Relaxed structures from a DFT study of these cases:
- a C dangling bond (backed by three Si) with N in place of the C near the interface of SiO2 on the polar faces of 4H-SiC
- a C dangling bond (backed by three Si) near the interface of SiO2 on the polar faces of 4H-SiC

They can include metastable forms and reference structures, such as a clean host or a free molecule. Learned potentials proposed many of the starting structures, and made any amorphous part.

A periodic cell (C90H7NO63Si120, charge -2), relaxed in r2SCAN:
281
Lattice="11.0972 0 0 -0.4268 11.089 0 -0.8096 0.6209 25.9901" pbc="T T T"
C 4.063 4.647 0.489
C 4.935 1.64 0.632
C 3.139 7.648 0.622
C 10.87 0.089 0.746
C 7.969 1.056 0.727
C 1.891 2.408 0.746
C 0.971 5.348 0.718
C 6.156 6.876 0.691
C 8.311 9.027 0.689
C 2.298 10.559 0.745
C 10.021 3.062 0.768
C 7.041 3.91 0.769
C 9.203 6.101 0.798
C 5.314 9.822 0.772
N 0.19 8.312 0.929
Si 3.634 2.91 1.229
Si 2.765 5.869 1.169
Si 6.597 2.189 1.344
Si 5.734 5.141 1.296
Si 7.854 7.334 1.347
Si 4.867 8.097 1.336
Si 1.847 8.821 1.34
Si 7.053 10.327 1.27
Si 1.459 0.683 1.375
Si 0.606 3.603 1.38
Si 8.752 4.336 1.38
Si -0.213 6.657 1.423
Si 10.023 9.477 1.378
Si 4.031 11.045 1.353
Si 9.652 1.361 1.487
C 2.753 5.847 3.118
C 6.592 2.154 3.224
C 3.618 2.902 3.158
C 5.727 5.116 3.191
C 7.876 7.321 3.228
C 4.875 8.079 3.212
C 1.907 8.809 3.226
C 7.037 10.31 3.183
C 4.034 11.042 3.229
C 1.469 0.67 3.253
C 9.602 1.393 3.32
C 0.618 3.616 3.252
C 8.738 4.36 3.251
C -0.224 6.58 3.275
C 9.998 9.531 3.258
Si 6.174 0.425 3.85
Si 3.182 1.178 3.85
Si 5.309 3.386 3.831
Si 2.336 4.128 3.817
Si 7.436 5.594 3.849
Si 4.446 6.345 3.811
Si 1.494 7.07 3.848
Si 6.587 8.572 3.828
Si 0.209 1.898 3.902
Si 8.297 2.629 3.881
Si 10.449 4.849 3.881
Si 9.582 7.807 3.882
Si 3.606 9.31 3.858
Si 0.62 10.027 3.879
Si 8.723 10.756 3.888
C 6.163 0.401 5.746
C 5.306 3.364 5.738
C 2.338 4.107 5.73
C 7.437 5.581 5.74
C 4.446 6.326 5.722
C 1.487 7.058 5.743
C 6.584 8.547 5.732
C 3.179 1.154 5.756
C 0.195 1.882 5.785
C 8.292 2.618 5.763
C 10.437 4.836 5.763
C 9.577 7.792 5.767
C 3.601 9.285 5.754
C 0.616 10.014 5.774
C 8.718 10.741 5.774
Si 1.478 0.656 6.399
Si 9.574 1.383 6.381
Si 6.582 2.125 6.373
Si 3.607 2.877 6.381
Si 0.636 3.616 6.376
Si 8.722 4.348 6.366
Si 5.725 5.097 6.356
Si 2.755 5.83 6.376
Si -0.221 6.565 6.369
Si 7.858 7.313 6.361
Si 4.879 8.052 6.367
Si 1.903 8.784 6.385
Si 10.005 9.519 6.394
Si 7.009 10.265 6.39
Si 4.032 11.009 6.384
C 8.729 4.356 8.25
C 5.726 5.111 8.245
C 7.862 7.33 8.243
C 1.478 0.669 8.294
C 9.575 1.392 8.26
C 6.58 2.125 8.262
C 3.612 2.886 8.287
C 0.642 3.626 8.259
C 2.758 5.84 8.281
C -0.215 6.581 8.25
C 4.885 8.063 8.268
C 1.906 8.794 8.282
C 10.009 9.536 8.283
C 7.013 10.277 8.287
C 4.033 11.02 8.287
Si 6.993 3.858 8.84
Si 9.161 6.112 8.833
Si 7.873 0.917 8.915
Si 4.882 1.651 8.939
Si 1.909 2.401 8.923
Si 10.036 3.11 8.854
Si 4.034 4.61 8.918
Si 1.051 5.347 8.909
Si 6.163 6.832 8.89
Si 3.188 7.565 8.916
Si 0.197 8.304 8.902
Si 8.295 9.047 8.904
Si 5.308 9.785 8.919
Si 2.33 10.523 8.916
Si -0.665 11.266 8.909
C 10.05 3.107 10.72
C 6.99 3.86 10.697
C 9.162 6.126 10.688
C 7.881 0.933 10.833
C 1.911 2.419 10.834
C 4.04 4.62 10.828
C 1.053 5.352 10.826
C 6.169 6.838 10.794
C 3.194 7.577 10.829
C 0.197 8.306 10.795
C 8.297 9.057 10.801
C 5.311 9.792 10.83
C 2.329 10.534 10.811
C -0.665 11.281 10.803
C 4.883 1.656 10.869
Si 8.733 4.364 11.123
Si 1.472 0.684 11.415
Si 5.773 5.097 11.4
Si -0.26 6.57 11.406
Si 7.886 7.308 11.398
Si 1.897 8.807 11.423
Si 10.014 9.549 11.401
Si 7.023 10.287 11.445
Si 9.594 1.435 11.458
Si 6.604 2.176 11.456
Si 3.607 2.908 11.5
Si 0.602 3.626 11.464
Si 2.766 5.85 11.457
Si 4.903 8.065 11.468
Si 4.023 11.006 11.479
C 8.736 4.338 12.852
C 1.477 0.674 13.278
C 5.813 5.078 13.285
C -0.287 6.536 13.309
C 7.899 7.273 13.3
C 1.876 8.794 13.306
C 10.015 9.562 13.278
C 7.019 10.28 13.341
C 9.584 1.455 13.44
C 6.617 2.177 13.396
C 0.564 3.626 13.421
C 2.779 5.857 13.371
C 4.917 8.054 13.419
C 4.02 10.979 13.409
C 3.579 2.919 13.471
Si 7.632 5.442 13.825
Si 8.354 2.872 13.913
Si 10.198 4.797 13.874
Si 4.55 6.297 13.927
Si 1.415 7.07 13.905
Si 9.595 7.817 13.851
Si 0.616 10.043 13.895
Si 8.728 10.783 13.937
Si 6.169 0.429 13.969
Si 3.163 1.147 13.965
Si 0.224 1.874 13.992
Si 5.345 3.411 13.962
Si 2.246 4.192 14.047
Si 6.66 8.527 13.972
Si 3.556 9.216 14.035
C 8.719 4.403 15.176
H 1.258 7.14 15.354
O 9.537 7.95 15.491
O 0.672 10.21 15.549
O 6.047 0.432 15.593
O 2.96 1.028 15.605
O 5.495 3.616 15.607
O 4.771 6.161 15.569
O 6.984 8.571 15.614
O 8.734 10.526 15.576
O 0.426 1.658 15.666
O 2.013 4.467 15.677
O 3.326 8.946 15.664
Si 8.486 9.013 16.134
Si 1.532 0.547 16.224
H 8.701 4.447 16.262
Si 5.182 4.91 16.523
Si 6.209 0.753 17.147
H 10.381 1.731 17.071
Si 2.404 5.129 17.105
O 2.44 6.747 17.117
Si 3.078 8.244 17.113
O 7.429 1.794 17.328
O 3.886 4.575 17.439
O 6.276 5.277 17.657
O 8.752 8.967 17.707
O 4.871 1.457 17.754
O 4.541 8.176 17.793
O 1.23 11.508 17.83
O 10.004 1.533 17.942
O 6.071 10.415 17.88
O 2.095 9.104 18.078
O 1.498 4.58 18.332
Si 8.599 2.157 18.382
O 8.722 3.779 18.524
Si 5.573 9.069 18.639
O 8.947 6.489 18.703
Si 8.389 7.997 18.939
Si 1.48 10.329 18.941
O 6.776 8.072 19.052
Si 4.55 2.216 19.153
Si 5.879 5.038 19.249
O 2.989 2.603 19.296
O 5.487 3.483 19.424
Si 8.699 5.083 19.486
O 0.062 10.023 19.643
Si 1.878 3.709 19.66
H 4.831 5.935 19.726
O 8.158 1.459 19.776
O 4.842 9.55 19.984
O 7.223 5.235 20.135
O 0.521 3.004 20.199
O 2.503 10.672 20.175
O 4.967 1.161 20.296
O 9.045 8.598 20.274
O 9.799 4.878 20.645
Si 4.057 10.764 20.683
Si 10.092 9.701 20.816
O 2.429 4.663 20.877
Si 8.663 1.174 21.281
Si -0.52 3.613 21.301
O 9.253 10.998 21.299
O 9.516 2.486 21.724
O 1.045 6.709 21.746
O -0.225 9.037 22.065
O 7.342 0.937 22.201
Si 1.651 5.264 22.179
O 4.529 10.664 22.227
O 0.412 4.228 22.494
Si 0.193 7.65 22.762
Si 5.623 11.53 23.08
O 9.962 6.805 23.184
O 2.535 5.523 23.501
O 5.208 1.579 23.816
O 1.149 7.925 24.033
O 8.857 4.469 24.077
O 4.108 3.711 24.201
O 9.757 2.029 24.313
O 5.078 6.007 24.291
O 3.925 8.194 24.273
O 6.665 8.263 24.258
O 2.383 10.13 24.314
O 8.71 10.382 24.298
O 6.173 10.666 24.309
O 0.003 11.256 24.294
O 2.618 1.594 24.354
Si 9.591 5.896 24.468
Si 3.683 5.187 24.61
Si 4.069 2.218 24.751
Si 5.315 7.527 24.822
Si 2.43 8.58 24.774
Si 7.331 9.673 24.833
Si 1.492 11.328 24.897
Si 9.64 11.619 24.879
Si 8.8 3.136 25.041
O 7.435 2.175 25.308
O -0.09 5.698 25.275
O 8.538 6.78 25.332
H 1.002 3.039 25.641
H 6.264 4.516 25.665
H 4.465 10.454 25.67

A periodic cell (C90H7NO63Si120), relaxed in r2SCAN:
281
Lattice="11.0972 0 0 -0.4268 11.089 0 -0.8096 0.6209 25.9901" pbc="T T T"
C 4.06 4.635 0.5
C 4.929 1.629 0.644
C 3.135 7.631 0.625
C 7.965 1.037 0.726
C 0.963 5.336 0.714
C 6.149 6.865 0.696
C 8.307 9.014 0.692
C 2.296 10.542 0.746
C 10.865 0.079 0.751
C 1.883 2.393 0.752
C 10.018 3.045 0.778
C 7.04 3.894 0.771
C 9.2 6.09 0.802
C 5.309 9.81 0.773
N 0.185 8.3 0.936
Si 3.625 2.898 1.229
Si 2.751 5.854 1.164
Si 6.6 2.173 1.341
Si 5.738 5.129 1.289
Si 7.85 7.321 1.345
Si 4.862 8.087 1.328
Si 1.843 8.806 1.34
Si 7.046 10.314 1.259
Si 1.459 0.664 1.37
Si 0.602 3.596 1.376
Si 8.749 4.324 1.385
Si -0.214 6.644 1.42
Si 10.022 9.466 1.374
Si 4.028 11.03 1.353
Si 9.64 1.35 1.485
C 2.749 5.843 3.12
C 6.595 2.15 3.228
C 3.62 2.897 3.157
C 5.728 5.11 3.19
C 7.875 7.317 3.228
C 4.875 8.071 3.211
C 1.905 8.806 3.229
C 7.035 10.309 3.182
C 4.032 11.033 3.232
C 1.468 0.668 3.252
C 9.603 1.384 3.321
C 0.618 3.611 3.255
C 8.737 4.356 3.256
C -0.223 6.572 3.277
C 9.997 9.521 3.256
Si 3.184 1.177 3.85
Si 5.31 3.385 3.837
Si 2.34 4.125 3.816
Si 7.438 5.593 3.849
Si 4.447 6.34 3.819
Si 1.495 7.072 3.849
Si 6.59 8.569 3.83
Si 6.17 0.426 3.851
Si 0.21 1.896 3.913
Si 8.3 2.631 3.881
Si 10.446 4.846 3.884
Si 9.581 7.804 3.886
Si 3.604 9.305 3.861
Si 0.617 10.026 3.879
Si 8.726 10.749 3.893
C 6.169 0.416 5.746
C 5.313 3.38 5.739
C 2.343 4.125 5.73
C 7.441 5.595 5.742
C 4.453 6.342 5.724
C 1.492 7.073 5.745
C 6.589 8.565 5.731
C 3.184 1.172 5.754
C 0.2 1.897 5.789
C 8.297 2.631 5.764
C 10.443 4.85 5.765
C 9.584 7.806 5.768
C 3.607 9.303 5.757
C 0.621 10.03 5.773
C 8.723 10.755 5.775
Si 1.481 0.669 6.401
Si 9.579 1.395 6.384
Si 6.586 2.137 6.373
Si 3.612 2.892 6.383
Si 0.639 3.629 6.379
Si 8.728 4.361 6.37
Si 5.729 5.11 6.359
Si 2.762 5.843 6.38
Si -0.217 6.578 6.371
Si 7.864 7.327 6.361
Si 4.884 8.066 6.369
Si 1.907 8.798 6.388
Si 10.009 9.532 6.397
Si 7.014 10.277 6.392
Si 4.037 11.026 6.387
C 8.73 4.359 8.248
C 5.726 5.113 8.243
C -0.213 6.583 8.248
C 7.861 7.334 8.238
C 1.479 0.672 8.291
C 9.577 1.393 8.257
C 6.581 2.128 8.258
C 3.613 2.887 8.284
C 0.644 3.63 8.258
C 2.759 5.843 8.28
C 4.886 8.065 8.265
C 1.906 8.799 8.28
C 10.011 9.537 8.283
C 7.014 10.281 8.286
C 4.034 11.022 8.285
Si 6.992 3.86 8.84
Si 9.162 6.116 8.83
Si 7.874 0.919 8.917
Si 4.883 1.653 8.94
Si 1.909 2.403 8.926
Si 10.039 3.109 8.853
Si 4.033 4.61 8.919
Si 1.052 5.348 8.913
Si 6.163 6.833 8.891
Si 3.188 7.567 8.919
Si 0.197 8.303 8.904
Si 8.296 9.048 8.906
Si 5.308 9.786 8.923
Si 2.331 10.525 8.917
Si -0.665 11.268 8.911
C 10.05 3.097 10.716
C 6.984 3.85 10.692
C 9.161 6.121 10.68
C 7.877 0.924 10.829
C 1.907 2.412 10.834
C 4.037 4.612 10.828
C 1.05 5.345 10.824
C 6.165 6.832 10.79
C 3.192 7.57 10.826
C 0.192 8.298 10.796
C 8.295 9.047 10.802
C 5.308 9.786 10.829
C 2.326 10.526 10.807
C -0.669 11.277 10.803
C 4.879 1.653 10.87
Si 8.731 4.356 11.111
Si 1.471 0.677 11.417
Si 5.77 5.094 11.398
Si -0.259 6.564 11.406
Si 7.88 7.301 11.397
Si 1.895 8.802 11.427
Si 10.012 9.545 11.405
Si 7.019 10.282 11.448
Si 9.586 1.428 11.459
Si 6.605 2.166 11.457
Si 3.6 2.903 11.506
Si 0.603 3.624 11.463
Si 2.763 5.846 11.462
Si 4.9 8.062 11.471
Si 4.021 11 11.485
C 8.737 4.341 12.836
C 1.475 0.679 13.275
C 5.813 5.082 13.28
C -0.287 6.536 13.309
C 7.899 7.273 13.295
C 1.876 8.799 13.302
C 10.015 9.561 13.276
C 7.019 10.282 13.338
C 9.583 1.455 13.44
C 6.618 2.178 13.392
C 0.564 3.628 13.419
C 2.781 5.861 13.37
C 4.917 8.056 13.415
C 4.018 10.982 13.408
C 3.581 2.922 13.47
Si 7.634 5.44 13.811
Si 8.354 2.881 13.894
Si 10.193 4.795 13.864
Si 4.552 6.3 13.935
Si 1.418 7.075 13.908
Si 9.594 7.818 13.861
Si 0.617 10.047 13.898
Si 8.727 10.78 13.942
Si 6.167 0.429 13.974
Si 3.162 1.149 13.972
Si 0.225 1.876 14.004
Si 5.346 3.414 13.973
Si 6.66 8.529 13.976
Si 3.555 9.218 14.043
Si 2.245 4.197 14.053
C 8.717 4.409 15.162
H 1.255 7.151 15.355
O 9.536 7.951 15.493
O 0.671 10.216 15.545
O 6.051 0.435 15.591
O 2.958 1.03 15.604
O 5.508 3.624 15.606
O 4.788 6.164 15.566
O 6.986 8.569 15.61
O 8.732 10.525 15.575
O 0.429 1.663 15.667
O 1.992 4.48 15.671
O 3.325 8.943 15.661
Si 8.484 9.014 16.145
Si 1.533 0.549 16.234
H 8.696 4.45 16.248
Si 5.183 4.913 16.533
H 10.395 1.749 17.105
Si 2.396 5.131 17.11
O 2.439 6.748 17.108
Si 3.078 8.244 17.121
Si 6.216 0.748 17.153
O 7.441 1.787 17.32
O 3.877 4.567 17.422
O 6.274 5.281 17.662
O 8.753 8.966 17.712
O 4.878 1.451 17.758
O 4.541 8.176 17.793
O 1.227 11.508 17.835
O 6.079 10.405 17.872
O 10.006 1.524 17.962
O 2.09 9.107 18.074
O 1.495 4.577 18.335
Si 8.598 2.155 18.389
O 8.722 3.778 18.516
Si 5.577 9.065 18.642
O 8.95 6.485 18.701
Si 8.39 7.99 18.945
Si 1.478 10.327 18.948
O 6.777 8.064 19.051
Si 4.554 2.213 19.156
O 2.991 2.601 19.291
Si 5.882 5.038 19.259
O 5.49 3.482 19.419
Si 8.702 5.079 19.484
O 0.06 10.021 19.648
Si 1.878 3.701 19.661
H 4.831 5.933 19.733
O 8.146 1.461 19.782
O 4.85 9.553 19.986
O 7.229 5.232 20.139
O 0.524 2.994 20.204
O 2.503 10.668 20.178
O 4.967 1.162 20.305
O 9.045 8.59 20.281
O 9.802 4.87 20.643
Si 4.057 10.762 20.681
Si 10.088 9.699 20.817
O 2.429 4.656 20.882
Si 8.661 1.171 21.28
Si -0.52 3.604 21.298
O 9.248 10.993 21.305
O 9.515 2.48 21.733
O 1.046 6.706 21.753
O -0.232 9.036 22.074
O 7.347 0.931 22.217
Si 1.645 5.256 22.176
O 4.523 10.659 22.231
O 0.405 4.224 22.5
Si 0.185 7.645 22.757
Si 5.624 11.517 23.076
O 9.956 6.796 23.188
O 2.529 5.514 23.508
O 5.218 1.562 23.838
O 1.132 7.913 24.045
O 8.836 4.461 24.097
O 4.106 3.698 24.222
O 9.766 2.024 24.322
O 5.08 5.988 24.308
O 3.921 8.172 24.279
O 6.669 8.242 24.273
O 2.388 10.114 24.326
O 8.711 10.368 24.312
O 6.168 10.649 24.314
O 0.002 11.241 24.301
O 2.618 1.581 24.369
Si 9.587 5.885 24.463
Si 3.677 5.176 24.603
Si 4.071 2.202 24.75
Si 5.314 7.512 24.818
Si 2.423 8.559 24.764
Si 7.328 9.659 24.827
Si 1.492 11.312 24.89
Si 9.638 11.609 24.872
Si 8.802 3.121 25.04
O 7.444 2.146 25.32
O -0.098 5.67 25.281
O 8.542 6.77 25.342
H 0.994 3.022 25.646
H 6.26 4.503 25.666
H 4.462 10.439 25.671

A periodic cell (C90H7NO63Si120, charge +2), relaxed in r2SCAN:
281
Lattice="11.0972 0 0 -0.4268 11.089 0 -0.8096 0.6209 25.9901" pbc="T T T"
C 4.055 4.634 0.492
C 4.924 1.628 0.636
C 3.135 7.631 0.615
C 10.863 0.081 0.742
C 7.965 1.039 0.709
C 1.879 2.392 0.743
C 0.951 5.33 0.697
C 6.151 6.864 0.687
C 8.306 9.015 0.684
C 2.293 10.543 0.736
C 10.013 3.043 0.768
C 7.035 3.892 0.761
C 9.205 6.085 0.78
C 5.305 9.81 0.764
N 0.185 8.304 0.93
Si 3.621 2.9 1.218
Si 2.75 5.86 1.154
Si 7.04 10.315 1.245
Si 6.589 2.173 1.33
Si 5.731 5.132 1.278
Si 7.844 7.331 1.337
Si 4.858 8.088 1.316
Si 1.845 8.81 1.327
Si 4.021 11.032 1.341
Si 1.454 0.664 1.358
Si 0.594 3.594 1.367
Si 8.744 4.321 1.374
Si -0.212 6.657 1.413
Si 10.018 9.471 1.363
Si 9.639 1.35 1.476
C 2.745 5.84 3.112
C 1.466 0.667 3.245
C 6.594 2.146 3.218
C 3.617 2.895 3.151
C 0.616 3.609 3.248
C 8.735 4.355 3.248
C 5.725 5.108 3.182
C 7.877 7.314 3.219
C 4.874 8.069 3.203
C 1.904 8.806 3.222
C 7.035 10.308 3.172
C 4.031 11.031 3.225
C 9.602 1.383 3.314
C -0.224 6.57 3.267
C 9.997 9.521 3.25
Si 6.166 0.426 3.844
Si 3.18 1.177 3.843
Si 5.304 3.385 3.829
Si 2.336 4.125 3.81
Si 7.433 5.593 3.842
Si 4.443 6.341 3.812
Si 1.494 7.077 3.844
Si 6.585 8.572 3.822
Si 0.207 1.896 3.906
Si 8.296 2.63 3.874
Si 10.442 4.846 3.876
Si 9.579 7.809 3.881
Si 3.601 9.307 3.854
Si 0.615 10.028 3.872
Si 8.723 10.75 3.886
C 6.169 0.412 5.741
C 3.183 1.169 5.749
C 5.312 3.376 5.732
C 2.342 4.122 5.725
C 7.441 5.593 5.736
C 4.452 6.34 5.718
C 1.492 7.071 5.74
C 6.589 8.562 5.723
C 0.2 1.895 5.785
C 8.296 2.628 5.758
C 10.442 4.848 5.759
C 9.584 7.804 5.763
C 3.607 9.3 5.751
C 0.621 10.028 5.768
C 8.722 10.752 5.771
Si 1.482 0.665 6.398
Si 9.58 1.392 6.38
Si 6.587 2.131 6.37
Si 3.613 2.887 6.38
Si 0.639 3.625 6.376
Si 8.728 4.356 6.365
Si 5.73 5.105 6.354
Si 2.763 5.838 6.377
Si -0.215 6.574 6.368
Si 7.865 7.322 6.357
Si 4.885 8.062 6.365
Si 1.908 8.794 6.386
Si 10.012 9.529 6.394
Si 7.016 10.274 6.389
Si 4.038 11.021 6.384
C 8.729 4.357 8.244
C 5.724 5.111 8.239
C -0.213 6.581 8.245
C 7.86 7.332 8.234
C 1.478 0.671 8.289
C 9.575 1.391 8.256
C 6.579 2.125 8.255
C 3.612 2.885 8.281
C 0.643 3.628 8.257
C 2.758 5.842 8.276
C 4.885 8.063 8.261
C 1.906 8.797 8.277
C 10.009 9.536 8.279
C 7.012 10.279 8.282
C 4.033 11.021 8.282
Si 6.992 3.854 8.839
Si 9.164 6.112 8.83
Si 7.875 0.914 8.92
Si 4.883 1.648 8.943
Si 1.911 2.398 8.929
Si 10.039 3.104 8.857
Si 4.034 4.605 8.921
Si 1.054 5.344 8.916
Si 6.165 6.829 8.892
Si 3.19 7.563 8.921
Si 0.2 8.299 8.906
Si 8.297 9.044 8.907
Si 5.309 9.781 8.925
Si 2.333 10.52 8.919
Si -0.662 11.264 8.913
C 10.051 3.094 10.72
C 6.98 3.848 10.689
C 9.159 6.121 10.678
C 7.876 0.923 10.828
C 1.906 2.411 10.832
C 4.036 4.61 10.826
C 1.05 5.344 10.824
C 6.163 6.831 10.787
C 3.191 7.569 10.825
C 0.191 8.296 10.794
C 8.293 9.046 10.8
C 5.307 9.784 10.827
C 2.325 10.525 10.805
C -0.671 11.276 10.802
C 4.877 1.651 10.87
Si 8.721 4.363 11.115
Si 1.467 0.68 11.424
Si 5.765 5.097 11.404
Si -0.264 6.565 11.415
Si 7.875 7.304 11.404
Si 1.891 8.803 11.435
Si 10.007 9.547 11.413
Si 9.581 1.429 11.474
Si 6.6 2.167 11.467
Si 3.596 2.906 11.517
Si 0.599 3.627 11.476
Si 2.759 5.848 11.472
Si 4.896 8.064 11.48
Si 7.014 10.283 11.456
Si 4.016 11.001 11.495
C 8.745 4.329 12.838
C 1.477 0.677 13.275
C 5.818 5.077 13.278
C -0.286 6.532 13.311
C 7.902 7.266 13.295
C 1.876 8.795 13.304
C 10.016 9.557 13.277
C 7.02 10.278 13.338
C 9.584 1.449 13.442
C 6.619 2.174 13.394
C 0.566 3.625 13.419
C 2.784 5.858 13.372
C 4.92 8.053 13.415
C 4.018 10.977 13.409
C 3.583 2.921 13.472
Si 7.634 5.438 13.822
Si 8.351 2.88 13.908
Si 10.192 4.795 13.877
Si 4.553 6.299 13.947
Si 1.417 7.075 13.921
Si 9.593 7.817 13.873
Si 0.615 10.048 13.91
Si 6.164 0.427 13.989
Si 3.161 1.148 13.984
Si 0.225 1.875 14.018
Si 5.345 3.414 13.987
Si 6.659 8.528 13.987
Si 8.725 10.777 13.955
Si 2.242 4.199 14.069
Si 3.552 9.215 14.058
C 8.713 4.411 15.166
H 1.253 7.149 15.366
O 9.534 7.95 15.498
O 0.668 10.219 15.549
O 6.047 0.432 15.596
O 2.957 1.026 15.608
O 5.514 3.627 15.61
O 4.798 6.161 15.567
O 6.988 8.564 15.612
O 8.731 10.52 15.58
O 0.435 1.665 15.669
O 1.978 4.485 15.674
O 3.32 8.934 15.663
Si 8.483 9.011 16.163
Si 1.533 0.549 16.251
H 8.69 4.453 16.252
Si 5.182 4.913 16.549
H 10.412 1.78 17.142
Si 2.387 5.13 17.123
O 2.436 6.746 17.102
Si 3.075 8.241 17.136
Si 6.22 0.741 17.167
O 7.448 1.78 17.31
O 3.868 4.56 17.415
O 6.271 5.283 17.672
O 8.753 8.963 17.724
O 4.883 1.444 17.765
O 4.542 8.172 17.791
O 1.226 11.51 17.845
O 6.085 10.393 17.868
O 10.005 1.518 17.978
O 2.085 9.11 18.073
O 1.487 4.571 18.34
Si 8.595 2.155 18.392
O 8.719 3.778 18.505
Si 5.577 9.059 18.648
O 8.949 6.482 18.698
Si 8.387 7.982 18.958
Si 1.472 10.325 18.958
O 6.775 8.057 19.056
Si 4.554 2.209 19.164
O 2.991 2.597 19.287
Si 5.885 5.035 19.275
O 5.49 3.478 19.419
Si 8.705 5.075 19.482
O 0.05 10.019 19.644
Si 1.876 3.691 19.666
H 4.831 5.928 19.746
O 8.131 1.464 19.782
O 4.844 9.551 19.985
O 7.235 5.226 20.147
O 0.526 2.98 20.212
O 2.495 10.662 20.188
O 4.961 1.159 20.315
O 9.042 8.584 20.293
O 9.808 4.865 20.635
Si 4.05 10.757 20.683
Si 10.081 9.702 20.816
O 2.426 4.65 20.883
Si 8.655 1.173 21.277
Si -0.523 3.599 21.296
O 9.24 10.995 21.305
O 9.507 2.481 21.737
O 1.047 6.71 21.747
O -0.231 9.048 22.076
O 7.346 0.929 22.223
Si 1.637 5.256 22.168
O 4.516 10.65 22.235
O 0.395 4.229 22.503
Si 0.185 7.653 22.741
Si 5.62 11.51 23.066
O 9.953 6.804 23.176
O 2.518 5.516 23.508
O 5.219 1.553 23.845
O 1.126 7.914 24.043
O 8.825 4.465 24.093
O 4.111 3.698 24.219
O 9.763 2.022 24.316
O 5.082 5.984 24.306
O 3.924 8.172 24.273
O 6.681 8.231 24.272
O 2.396 10.116 24.322
O 8.713 10.362 24.308
O 6.162 10.642 24.314
O 0 11.236 24.294
O 2.61 1.588 24.365
Si 9.583 5.886 24.434
Si 3.675 5.176 24.583
Si 4.068 2.2 24.733
Si 2.422 8.559 24.744
Si 5.315 7.51 24.8
Si 7.327 9.657 24.81
Si 1.491 11.312 24.873
Si 9.637 11.605 24.854
Si 8.798 3.119 25.023
O 7.44 2.14 25.316
O -0.11 5.686 25.279
O 8.551 6.772 25.342
H 0.99 3.022 25.637
H 6.255 4.498 25.656
H 4.459 10.438 25.661
